Relaxed structures from a DFT study of Cl substituting for Al at the metastable form of the coincidence interface of Al-terminated θ-CuAl2(001) with Ta-terminated WC-type TaN(0001)

They can include metastable forms and reference structures, such as a clean host or a free molecule. Learned potentials proposed many of the starting structures, and made any amorphous part.

A slab (Al61ClCu31N45Ta60), relaxed in r2SCAN with the first 48 atoms held:
198
Lattice="6.0007 6.0007 0 -12.0015 6.0007 0 0 0 35.87" pbc="T T F"
N 1.967 2.003 13.746
N -9.244 5.205 13.701
N -1.64 5.608 13.749
N 5.959 5.995 13.748
N -4.458 6.418 13.737
N -7.236 7.208 13.728
N -5.248 9.198 13.729
N -0.849 2.811 13.8
N -3.647 3.6 13.75
N 3.955 4.006 13.758
N -6.449 4.395 13.77
N 1.171 4.793 13.791
N 3.167 6.791 13.792
N 0.359 7.603 13.777
N -2.434 8.411 13.771
Ta -2.058 4.021 15.233
Ta -4.83 4.807 15.187
Ta -7.667 5.622 15.172
Ta -0.032 5.969 15.22
Ta -10.415 6.375 15.155
Ta -2.847 6.792 15.186
Ta 1.994 7.993 15.224
Ta -8.406 8.381 15.191
Ta -3.663 9.628 15.174
Ta -6.42 10.367 15.196
Ta -1.217 1.165 15.271
Ta 0.796 3.179 15.269
Ta 2.786 5.175 15.32
Ta -5.641 7.603 15.251
Ta -0.816 8.777 15.311
Cu -6.507 4.689 17.241
Cu -2.725 8.471 17.238
Cu -9.609 7.434 17.337
Cu -5.468 11.582 17.341
Cu -2.266 2.542 17.418
Cu -0.575 4.23 17.422
Al -4.4 3.554 17.631
Al -8.997 4.958 17.6
Al -4.42 6.395 17.588
Al -1.588 6.365 17.612
Al 1.157 6.792 17.597
Al -7.696 9.639 17.56
Al -7.13 7.01 17.697
Al -5.054 9.099 17.7
Al 0.059 1.906 17.804
Al 1.781 4.058 17.799
Al 3.898 6.176 17.794
Al -0.806 8.773 18.719
Ta -1.244 1.205 6.514
Ta 0.756 3.206 6.513
Ta -2.042 4.003 6.514
Ta -4.841 4.802 6.507
Ta 2.757 5.206 6.514
Ta -7.642 5.603 6.5
Ta -0.041 6.003 6.515
Ta -10.445 6.406 6.503
Ta -2.84 6.802 6.507
Ta -5.642 7.604 6.5
Ta 1.959 8.003 6.515
Ta -8.445 8.406 6.504
Ta -0.84 8.802 6.508
Ta -3.642 9.604 6.5
Ta -6.445 10.406 6.504
N 1.955 2.007 7.98
N -0.843 2.805 7.99
N -3.642 3.603 7.987
N 3.955 4.007 7.981
N -6.442 4.402 7.979
N 1.157 4.805 7.99
N -9.245 5.205 7.973
N -1.641 5.603 7.987
N 5.955 6.007 7.98
N -4.442 6.403 7.978
N 3.157 6.805 7.99
N -7.245 7.206 7.973
N 0.358 7.604 7.988
N -2.441 8.404 7.979
N -5.245 9.206 7.973
Ta -1.239 1.199 9.416
Ta 0.762 3.2 9.415
Ta -2.037 3.998 9.414
Ta -4.837 4.797 9.405
Ta 2.762 5.2 9.417
Ta -7.637 5.598 9.396
Ta -0.036 5.998 9.416
Ta -10.44 6.4 9.399
Ta -2.836 6.798 9.405
Ta -5.637 7.599 9.397
Ta 1.964 7.998 9.416
Ta -8.439 8.401 9.401
Ta -0.836 8.798 9.409
Ta -3.637 9.599 9.396
Ta -6.439 10.401 9.401
N -9.241 5.202 10.846
N 1.957 2.007 10.859
N -0.841 2.802 10.879
N -3.64 3.599 10.87
N 3.957 4.005 10.863
N -6.441 4.398 10.861
N 1.161 4.802 10.88
N -1.638 5.602 10.87
N 5.956 6.005 10.86
N -4.441 6.402 10.858
N 3.16 6.801 10.881
N -7.241 7.203 10.851
N 0.36 7.602 10.875
N -2.436 8.402 10.861
N -5.242 9.202 10.851
Ta -1.239 1.201 12.337
Ta 0.761 3.2 12.336
Ta -2.037 3.999 12.325
Ta -4.84 4.797 12.311
Ta 2.763 5.2 12.34
Ta -7.637 5.597 12.295
Ta -0.035 6 12.329
Ta -10.441 6.402 12.293
Ta -2.837 6.801 12.311
Ta -5.639 7.6 12.303
Ta 1.962 7.997 12.33
Ta -8.439 8.402 12.305
Ta -0.837 8.799 12.333
Ta -3.636 9.598 12.295
Ta -6.441 10.401 12.306
Cu -8.834 8.352 19.325
Cu -6.377 10.779 19.331
Cu -3.426 1.891 19.351
Cu -5.899 5.182 19.42
Cu 0.051 5.391 19.359
Cu -3.2 7.881 19.435
Al -1.904 3.855 19.843
Al -10.265 6.229 19.884
Al -1.152 1.053 20.382
Al 0.889 3.114 20.38
Al -8.315 4.266 20.571
Al -7.086 7.117 20.609
Al -5.147 9.037 20.621
Al -5.145 3.073 20.733
Al 3.759 4.205 20.741
Al -3.841 5.817 20.699
Al -1.098 7.127 20.749
Al 1.915 6.043 20.756
Cu -3.073 2.138 21.722
Cu -0.18 5.041 21.73
Cu -9.197 8.031 21.663
Cu -6.074 11.137 21.694
Cu -6.126 5.112 21.759
Cu -3.14 8.105 21.788
Al 0.812 1.138 22.893
Al -1.074 3.037 22.946
Al 1.885 4.121 22.948
Al -8.218 6.027 22.908
Al -5.165 7.144 22.918
Al -7.084 9.048 22.917
Al -1.11 9.095 22.934
Al -4.069 4.162 23.011
Al -2.199 6.036 23.018
Al 3.864 6.076 22.961
Al 0.807 7.162 22.995
Al -4.084 10.146 22.969
Cu -6.13 5.12 24.149
Cu -9.159 8.099 24.093
Cu -6.116 11.082 24.145
Cu -3.135 2.106 24.155
Cu -0.139 5.096 24.166
Cu -3.143 8.112 24.194
Al -7.117 7.173 25.119
Al 3.842 4.12 25.227
Al -10.094 6.043 25.207
Al -1.079 1.127 25.308
Al 0.802 3.032 25.299
Al -5.227 3.069 25.264
Al -8.17 4.177 25.279
Al -2.206 4.151 25.281
Al 1.926 6.046 25.265
Al -4.095 6.093 25.335
Al -1.082 7.155 25.251
Al -5.149 9.038 25.345
Cu -6.172 5.3 26.613
Cu -3.06 8.132 26.645
Cu -9.108 8.169 26.644
Cu -3.279 2.078 26.675
Cu -0.032 5.138 26.718
Cu -6.096 10.917 26.659
Al -8.497 5.925 27.407
Al -1.174 3.019 27.542
Al -2.183 5.916 27.494
Al -6.672 8.179 27.489
Al 0.845 0.987 27.568
Al -4.18 4.164 27.553
Al 0.214 7.657 27.554
Cu 4.417 6.585 27.719
Al -1.444 9.574 27.836
Al 1.354 3.537 27.999
Al 3.916 4.218 28.007
Al -4.615 6.759 27.966
Al -4.222 9.912 28.024
Al 2.083 6.053 28.059
Cl -4.568 9.749 30.159

A slab (Al62Cu31N45Ta60), relaxed in r2SCAN with the first 48 atoms held:
198
Lattice="6.0007 6.0007 0 -12.0015 6.0007 0 0 0 35.87" pbc="T T F"
N 1.967 2.003 13.746
N -9.244 5.205 13.701
N -1.64 5.608 13.749
N 5.959 5.995 13.748
N -4.458 6.418 13.737
N -7.236 7.208 13.728
N -5.248 9.198 13.729
N -0.849 2.811 13.8
N -3.647 3.6 13.75
N 3.955 4.006 13.758
N -6.449 4.395 13.77
N 1.171 4.793 13.791
N 3.167 6.791 13.792
N 0.359 7.603 13.777
N -2.434 8.411 13.771
Ta -2.058 4.021 15.233
Ta -4.83 4.807 15.187
Ta -7.667 5.622 15.172
Ta -0.032 5.969 15.22
Ta -10.415 6.375 15.155
Ta -2.847 6.792 15.186
Ta 1.994 7.993 15.224
Ta -8.406 8.381 15.191
Ta -3.663 9.628 15.174
Ta -6.42 10.367 15.196
Ta -1.217 1.165 15.271
Ta 0.796 3.179 15.269
Ta 2.786 5.175 15.32
Ta -5.641 7.603 15.251
Ta -0.816 8.777 15.311
Cu -6.507 4.689 17.241
Cu -2.725 8.471 17.238
Cu -9.609 7.434 17.337
Cu -5.468 11.582 17.341
Cu -2.266 2.542 17.418
Cu -0.575 4.23 17.422
Al -4.4 3.554 17.631
Al -8.997 4.958 17.6
Al -4.42 6.395 17.588
Al -1.588 6.365 17.612
Al 1.157 6.792 17.597
Al -7.696 9.639 17.56
Al -7.13 7.01 17.697
Al -5.054 9.099 17.7
Al 0.059 1.906 17.804
Al 1.781 4.058 17.799
Al 3.898 6.176 17.794
Al -0.806 8.773 18.719
Ta -1.244 1.205 6.514
Ta 0.756 3.206 6.514
Ta -2.041 4.003 6.514
Ta -4.84 4.802 6.507
Ta 2.757 5.206 6.514
Ta -7.642 5.603 6.5
Ta -0.041 6.003 6.515
Ta -10.445 6.406 6.503
Ta -2.84 6.802 6.507
Ta -5.642 7.604 6.5
Ta 1.959 8.003 6.515
Ta -8.445 8.406 6.504
Ta -0.84 8.802 6.508
Ta -3.642 9.604 6.5
Ta -6.445 10.406 6.504
N 1.955 2.007 7.98
N -0.843 2.805 7.99
N -3.642 3.603 7.987
N 3.955 4.007 7.981
N -6.442 4.402 7.979
N 1.157 4.805 7.99
N -9.245 5.205 7.973
N -1.641 5.603 7.987
N 5.955 6.007 7.98
N -4.442 6.403 7.978
N 3.157 6.805 7.99
N -7.245 7.206 7.973
N 0.359 7.604 7.988
N -2.441 8.404 7.979
N -5.245 9.206 7.974
Ta -1.239 1.199 9.416
Ta 0.762 3.2 9.416
Ta -2.037 3.998 9.415
Ta -4.837 4.797 9.405
Ta 2.762 5.2 9.417
Ta -7.637 5.598 9.396
Ta -0.036 5.998 9.416
Ta -10.44 6.4 9.399
Ta -2.836 6.798 9.405
Ta -5.637 7.599 9.397
Ta 1.964 7.998 9.416
Ta -8.439 8.401 9.401
Ta -0.835 8.798 9.409
Ta -3.637 9.599 9.396
Ta -6.439 10.401 9.402
N -9.241 5.202 10.846
N 1.957 2.007 10.859
N -0.841 2.802 10.879
N -3.64 3.599 10.87
N 3.957 4.005 10.863
N -6.441 4.398 10.861
N 1.161 4.802 10.88
N -1.638 5.602 10.87
N 5.955 6.005 10.86
N -4.441 6.402 10.858
N 3.16 6.801 10.881
N -7.241 7.203 10.851
N 0.36 7.602 10.875
N -2.436 8.402 10.861
N -5.242 9.202 10.851
Ta -1.239 1.201 12.337
Ta 0.761 3.2 12.336
Ta -2.037 3.999 12.325
Ta -4.84 4.798 12.311
Ta 2.763 5.2 12.34
Ta -7.637 5.597 12.295
Ta -0.035 6 12.329
Ta -10.441 6.402 12.293
Ta -2.836 6.801 12.311
Ta -5.639 7.6 12.303
Ta 1.962 7.997 12.33
Ta -8.439 8.402 12.305
Ta -0.837 8.799 12.333
Ta -3.636 9.598 12.295
Ta -6.441 10.401 12.306
Cu 0.052 5.402 19.345
Cu -8.824 8.343 19.328
Cu -6.387 10.783 19.329
Cu -3.441 1.906 19.35
Cu -5.903 5.174 19.432
Cu -3.229 7.894 19.432
Al -1.919 3.873 19.831
Al -10.277 6.231 19.882
Al -1.174 1.055 20.383
Al 0.886 3.097 20.377
Al -8.313 4.269 20.581
Al -7.087 7.101 20.63
Al -5.166 9.039 20.632
Al -3.853 5.814 20.708
Al 1.915 6.04 20.75
Al -1.128 7.121 20.736
Al -5.165 3.069 20.75
Al 3.761 4.193 20.75
Cu -3.098 2.138 21.728
Cu -0.203 5.032 21.688
Cu -9.194 8.006 21.67
Cu -6.069 11.141 21.686
Cu -6.134 5.105 21.788
Cu -3.158 8.102 21.785
Al 0.812 1.127 22.908
Al -1.089 3.021 22.921
Al 1.88 4.102 22.914
Al -7.099 9.043 22.945
Al -8.182 6.026 22.987
Al -2.217 6.035 23.02
Al 3.844 6.082 22.951
Al -5.187 7.132 22.953
Al 0.811 7.151 22.99
Al -1.114 9.066 22.955
Al -4.105 10.146 23.003
Al -4.081 4.132 23.051
Cu -0.159 5.082 24.087
Cu -9.158 8.058 24.095
Cu -6.165 11.098 24.121
Cu -3.129 2.078 24.191
Cu -6.134 5.085 24.188
Cu -3.168 8.086 24.177
Al 0.794 3.034 25.237
Al -8.212 4.138 25.292
Al -2.188 4.114 25.311
Al 3.788 4.076 25.261
Al -10.137 5.996 25.311
Al 1.905 6.002 25.256
Al -7.104 7.119 25.335
Al -1.074 7.157 25.283
Al -5.214 9.042 25.346
Al -1.106 1.13 25.394
Al -5.18 3.026 25.354
Al -4.102 6.047 25.36
Cu -0.134 5.072 26.542
Cu -9.185 8.004 26.55
Cu -3.159 8.095 26.609
Cu -6.202 11.076 26.571
Cu -6.118 5.087 26.654
Cu -3.097 1.967 26.765
Al -8.255 5.842 27.52
Al 0.671 7.213 27.512
Al -7.11 8.875 27.524
Al -4.033 4.165 27.574
Al 3.198 5.442 27.608
Al -2.164 6.074 27.56
Al -1.147 9.067 27.608
Al -1.343 3.41 27.823
Al 1.395 3.558 27.843
Al -5.069 7.016 27.803
Al -4.216 9.957 27.848
Al -10.736 6.736 27.938
Cu -1.093 1.043 28.067
Al -6.459 10.944 29.166
Al -5.662 8.576 29.797
